Relaxed structures: P-3m1 CaZn2As2(10-11) on I-42d ZnCN2(110)

3 cells of CaZn2As2(10-11) on 3 of ZnCN2(110), with [1-10-1] along [1-13]; the film is strained by +4.4% and −0.9% in the plane and −0.9% along its normal. The learned potential PET-MAD placed the film on the substrate, for up to three pairs of terminations. DFT then relaxed up to 6 Å on each side of the interface, with the rest of the substrate held and the rest of the film rigid, and the same atoms of each slab alone.

The interface (42 As, 36 C, 21 Ca, 72 N and 78 Zn atoms), relaxed in r2SCAN+rVV10:
249
Lattice="8.1738 6.1467 0 -8.1738 6.1467 0 0 0 51.84" pbc="T T F"
N -1.748 1.429 6.756
N -4.473 7.576 6.756
N 0.976 7.576 6.756
C -0.652 1.826 6.984
C -3.377 7.973 6.984
C 2.072 7.973 6.984
N 0.507 2.255 7.192
N -2.217 8.402 7.192
N 3.232 8.402 7.192
N -6.383 5.273 7.508
N -0.934 5.273 7.508
N 4.515 5.273 7.508
Zn -4.847 4.112 7.572
Zn 0.602 4.112 7.572
Zn -6.132 7.299 7.632
Zn -0.683 7.299 7.632
Zn 4.766 7.299 7.632
Zn -2.123 10.259 7.572
C -2.055 4.938 7.861
C 3.395 4.937 7.861
C 0.67 11.084 7.861
N -3.16 4.678 8.298
N 2.289 4.678 8.298
N -0.436 10.825 8.298
N -5.931 7.565 9.687
N -0.481 7.565 9.687
N 4.968 7.565 9.687
C -4.813 7.284 10.082
C 0.636 7.284 10.082
C 6.085 7.284 10.082
Zn -3.405 4.971 10.281
Zn 2.045 4.971 10.281
Zn -0.68 11.118 10.281
N -0.967 0.795 10.435
N -3.692 6.941 10.435
N 1.757 6.941 10.435
N -5.021 3.847 10.53
N 0.428 3.847 10.53
N -2.296 9.993 10.53
Zn 0.665 1.841 10.774
Zn -2.06 7.987 10.774
Zn 3.389 7.987 10.774
C -0.679 4.223 10.891
C 4.77 4.223 10.891
C 2.046 10.37 10.891
N -1.782 4.548 11.294
N 3.667 4.548 11.294
N 0.943 10.694 11.294
N 0.929 1.614 12.762
N -1.796 7.761 12.762
N 3.654 7.761 12.762
C 2.043 1.948 13.147
C -0.681 8.095 13.147
C 4.768 8.095 13.147
Zn -2.043 4.331 13.279
Zn 3.406 4.331 13.279
Zn 0.681 10.477 13.279
N -2.291 2.333 13.481
N -5.016 8.48 13.481
N 0.433 8.48 13.481
N -3.654 5.407 13.636
N 1.796 5.407 13.636
N -0.929 11.553 13.636
Zn -0.681 1.258 13.838
Zn -3.406 7.404 13.838
Zn 2.043 7.404 13.838
C -4.768 5.022 13.97
C 0.681 5.022 13.97
C 6.13 5.022 13.97
N -5.883 4.688 14.355
N -0.433 4.688 14.355
N 5.016 4.688 14.355
N -0.433 1.459 15.835
N -3.158 7.606 15.835
N 2.291 7.606 15.835
C 0.681 1.125 16.22
C -2.043 7.272 16.22
C 3.406 7.272 16.22
Zn -6.13 4.889 16.353
Zn -0.681 4.889 16.353
Zn 4.768 4.889 16.353
N -6.378 6.887 16.554
N -0.929 6.887 16.554
N 4.52 6.887 16.554
N -2.291 3.813 16.71
N 3.158 3.813 16.71
N 0.433 9.96 16.71
Zn -2.043 1.816 16.911
Zn -4.768 7.963 16.911
Zn 0.681 7.962 16.911
C -3.406 4.198 17.044
C 2.043 4.198 17.044
C -0.681 10.345 17.044
N -4.52 4.532 17.429
N 0.929 4.532 17.429
N -1.796 10.679 17.429
N -1.777 1.626 18.877
N -4.511 7.77 18.929
N 0.922 7.79 18.947
C -0.667 1.962 19.27
C -3.394 8.097 19.311
Zn -4.824 4.335 19.403
Zn 0.673 4.341 19.423
C 2.011 8.103 19.395
Zn -2.072 10.476 19.421
N 0.442 2.346 19.606
N -2.277 8.481 19.639
N 4.503 5.434 19.745
N -6.416 5.415 19.761
N -0.927 5.431 19.759
N 3.104 8.478 19.832
Zn 4.801 7.404 19.919
C -2.045 5.005 20.021
Zn -6.136 7.417 20.017
C 3.38 5.078 20.082
Zn -0.689 7.401 20.075
C 0.623 11.244 20.094
N -3.15 4.621 20.364
N 2.264 4.78 20.472
N -0.511 10.999 20.477
N 5.111 7.719 21.899
N -5.904 7.55 22.014
N -0.322 7.574 22.087
C -4.732 7.272 22.24
Zn -3.306 4.941 22.353
N -3.57 6.931 22.406
C 0.805 7.274 22.44
C 6.142 7.376 22.448
Zn 2.078 4.842 22.504
Zn 3.361 8.248 22.511
Zn -0.777 11.116 22.498
N 1.952 6.914 22.741
N 0.533 3.654 22.79
N -2.246 9.878 22.778
C -0.542 4.22 22.948
N -1.007 0.823 22.989
N -4.894 3.975 22.996
C 2.095 10.564 23.017
C 4.749 3.968 23.058
N -1.571 4.817 23.201
Zn -1.99 7.88 23.166
N 0.998 10.972 23.197
Zn 0.831 1.737 23.376
N 3.601 4.089 23.428
Zn -1.418 1.154 25.319
Zn -1.466 5.21 25.263
As -2.702 7.323 25.585
Zn -1.398 9.397 25.596
As -2.76 3.137 25.731
Ca -4.987 5.126 25.684
Ca 3.253 3.35 25.761
As 5.522 5.304 25.848
As 1.056 1.239 25.866
As 0.942 5.268 26.017
Ca 3.184 7.254 25.984
As 0.987 9.307 26.078
Zn -0.232 3.245 26.837
Zn -0.149 11.443 26.833
Zn -0.195 7.263 26.899
Zn -3.179 3.185 28.146
Zn 5.035 5.298 28.239
Zn -3.16 7.335 28.163
As 3.73 3.232 28.801
As -4.447 5.278 28.755
As 3.694 7.315 28.867
Ca 1.51 1.192 29.008
Ca 1.442 5.253 29.023
Ca 1.46 9.381 29.044
As -0.78 3.202 29.263
As -0.811 7.314 29.284
As -0.728 11.447 29.277
Zn -2.075 5.268 29.936
Zn 6.099 7.317 29.936
Zn -2.075 9.366 29.936
Zn 3.264 3.233 31.276
Zn -4.91 5.282 31.276
Zn 3.264 7.33 31.276
As 1.992 5.283 31.973
As -6.182 7.332 31.973
As 1.992 9.381 31.973
Ca -0.26 3.225 32.184
Ca -0.26 7.323 32.184
Ca -0.26 11.421 32.184
As -2.515 5.269 32.394
As 5.658 7.317 32.394
As -2.515 9.366 32.394
Zn -3.783 3.219 33.091
Zn 4.391 5.268 33.091
Zn -3.783 7.317 33.091
Zn 1.555 1.184 34.431
Zn 1.555 5.281 34.431
Zn 1.555 9.379 34.431
As 0.283 3.234 35.128
As 0.283 7.332 35.128
As 0.283 11.43 35.128
Ca -1.969 5.274 35.339
Ca 6.205 7.323 35.339
Ca -1.969 9.372 35.339
As -4.224 3.22 35.549
As 3.95 5.269 35.549
As -4.224 7.317 35.549
Zn 2.682 3.219 36.246
Zn -5.492 5.268 36.246
Zn 2.682 7.317 36.246
Zn -0.154 3.233 37.586
Zn -0.154 7.33 37.586
Zn -0.154 11.428 37.586
As -1.426 1.185 38.283
As -1.426 5.283 38.283
As -1.426 9.381 38.283
Ca -3.678 3.225 38.494
Ca 4.496 5.274 38.494
Ca -3.678 7.323 38.494
As 2.241 3.22 38.704
As -5.933 5.269 38.704
As 2.241 7.317 38.704
Zn 0.973 1.17 39.401
Zn 0.973 5.268 39.401
Zn 0.973 9.366 39.401
Zn -1.863 5.282 40.741
Zn 6.311 7.33 40.741
Zn -1.863 9.379 40.741
As -3.156 3.232 41.39
As 5.018 5.28 41.39
As -3.156 7.329 41.39
Ca 2.763 3.23 41.644
Ca -5.411 5.279 41.644
Ca 2.763 7.328 41.644
As 0.499 1.179 41.853
As 0.499 5.276 41.853
As 0.499 9.374 41.853
Zn -0.8 3.227 42.579
Zn -0.8 7.325 42.579
Zn -0.8 11.423 42.579
Zn -3.854 3.23 43.749
Zn 4.32 5.278 43.749
Zn -3.854 7.327 43.749
As 3.231 3.228 44.691
As -4.943 5.277 44.691
As 3.231 7.326 44.691
Ca 0.988 1.181 44.762
Ca 0.988 5.278 44.762
Ca 0.988 9.376 44.762
As -1.214 3.231 45.054
Zn -2.53 5.28 45.123
As 6.96 5.28 45.054
As -1.214 7.329 45.054
Zn 5.644 7.329 45.123
Zn -2.53 9.378 45.123

The strained slab of P-3m1 CaZn2As2(10-11) alone (42 As, 21 Ca and 42 Zn atoms), relaxed in r2SCAN+rVV10:
105
Lattice="8.1738 6.1467 0 -8.1738 6.1467 0 0 0 33.6" pbc="T T F"
Zn -1.518 1.208 7.023
Zn -1.519 5.306 7.023
Zn -1.519 9.402 7.023
As -2.831 3.256 7.068
As 5.343 5.305 7.069
As -2.832 7.354 7.067
As 0.906 1.206 7.442
Ca 3.156 3.256 7.389
Ca -5.018 5.305 7.389
As 0.906 5.304 7.442
Ca 3.157 7.354 7.389
As 0.906 9.402 7.442
Zn -0.172 3.255 8.366
Zn -0.17 7.353 8.367
Zn -0.173 11.45 8.366
Zn -3.24 3.255 9.547
Zn 4.934 5.304 9.547
Zn -3.239 7.353 9.546
As 3.643 3.256 10.284
As -4.53 5.305 10.284
As 3.643 7.354 10.284
Ca 1.385 1.206 10.497
Ca 1.386 5.304 10.498
Ca 1.386 9.402 10.498
As -0.882 3.251 10.732
As -0.882 7.349 10.732
As -0.882 11.447 10.733
Zn -2.168 5.298 11.398
Zn 6.006 7.347 11.398
Zn -2.168 9.396 11.398
Zn 3.17 3.262 12.738
Zn -5.004 5.311 12.738
Zn 3.17 7.36 12.738
As 1.898 5.313 13.435
As -6.276 7.362 13.435
As 1.898 9.411 13.435
Ca -0.354 3.255 13.646
Ca -0.354 7.353 13.646
Ca -0.354 11.451 13.646
As -2.609 5.298 13.856
As 5.565 7.347 13.856
As -2.609 9.396 13.856
Zn -3.877 3.249 14.553
Zn 4.297 5.298 14.553
Zn -3.877 7.347 14.553
Zn 1.461 1.213 15.893
Zn 1.461 5.311 15.893
Zn 1.461 9.409 15.893
As 0.189 3.264 16.59
As 0.189 7.362 16.59
As 0.189 11.46 16.59
Ca -2.063 5.304 16.801
Ca 6.111 7.353 16.801
Ca -2.063 9.402 16.801
As -4.318 3.249 17.011
As 3.856 5.298 17.011
As -4.318 7.347 17.011
Zn 2.588 3.249 17.708
Zn -5.586 5.298 17.708
Zn 2.588 7.347 17.708
Zn -0.248 3.262 19.047
Zn -0.248 7.36 19.047
Zn -0.248 11.458 19.047
As -1.52 1.215 19.745
As -1.519 5.313 19.745
As -1.52 9.411 19.745
Ca -3.771 3.255 19.956
Ca 4.402 5.304 19.956
Ca -3.771 7.353 19.956
As 2.147 3.249 20.165
As -6.027 5.298 20.165
As 2.147 7.347 20.165
Zn 0.879 1.2 20.862
Zn 0.879 5.298 20.862
Zn 0.879 9.396 20.862
Zn -1.957 5.311 22.202
Zn 6.217 7.36 22.202
Zn -1.957 9.409 22.202
As -3.249 3.261 22.852
As 4.924 5.31 22.852
As -3.249 7.359 22.852
Ca 2.67 3.26 23.105
Ca -5.504 5.309 23.105
Ca 2.67 7.357 23.105
As 0.405 1.208 23.314
As 0.405 5.306 23.314
As 0.405 9.404 23.314
Zn -0.893 3.257 24.041
Zn -0.893 7.355 24.041
Zn -0.893 11.452 24.041
Zn -3.947 3.259 25.21
Zn 4.226 5.308 25.21
Zn -3.947 7.357 25.21
Ca 0.894 1.21 26.223
As 3.137 3.258 26.153
As -5.036 5.307 26.153
Ca 0.894 5.308 26.223
As 3.137 7.356 26.153
Ca 0.894 9.406 26.223
As -1.308 3.261 26.516
As 6.866 5.31 26.516
As -1.308 7.359 26.516
Zn -2.624 5.31 26.585
Zn 5.55 7.359 26.585
Zn -2.623 9.408 26.585
